Crystal record: Ta5Pb2C3 (R-3m)

Ta5Pb2C3 was built from Ta5Ga2C3 (R-3m; itself a constructed crystal) by replacing Ga by Al, then replacing Al by Pb.

How was it computed?
r2SCAN: meta-GGA DFT (VASP), gave the structure
PET-OMAD-S: machine-learned potential, relaxed for itself

Computing times, on virtual CPUs of a shared AMD EPYC server
Method | k-points | One run
r2SCAN (VASP) | 12×12×12 | 4.7 min on 16 CPUs
PET-OMAD-S | n/a | under 1 s on 1 CPU
One run is the wall time to compute the 10-atom cell from scratch, at fixed geometry with those k-points, plus any analysis of its bands, orbitals and charges, which differs between methods.

The formation energy's elemental references include diamond-cubic C. The density of states is a broadened average over interpolated bands, and can be 20% or more from the value at the Fermi level itself.

What does the calculation predict?
Formation energy (eV/atom): r2SCAN gives −0.314, PET-OMAD-S gives −0.346
Volume per atom (Å³): r2SCAN gives 15.24, PET-OMAD-S gives 14.95
Bulk modulus (GPa): PET-OMAD-S gives 175
Density of states at E_F (states/eV per atom): r2SCAN gives 0.44

It has no band gap in r2SCAN, and the states at the Fermi level are mainly Ta d.

What is known of its stability?
At 0 K, PET-OMAD-S finds no imaginary vibration in a supercell of 40 atoms.

Where are the atoms?
The crystal is trigonal (R-3m). Its primitive cell in extended XYZ format, in Å:
10
Lattice="-3.2273 0 0 1.6136 -2.7949 0 1.6136 0.9316 16.8907" pbc="T T T"
C 1.614 -0.932 8.445
C -1.614 -0.932 1.303
C 1.614 -0.932 15.587
Pb 0 0 4.878
Pb 0 -1.863 12.013
Ta 0 0 0
Ta 0 0 9.584
Ta 0 -1.863 7.307
Ta 0 0 14.461
Ta 0 -1.863 2.43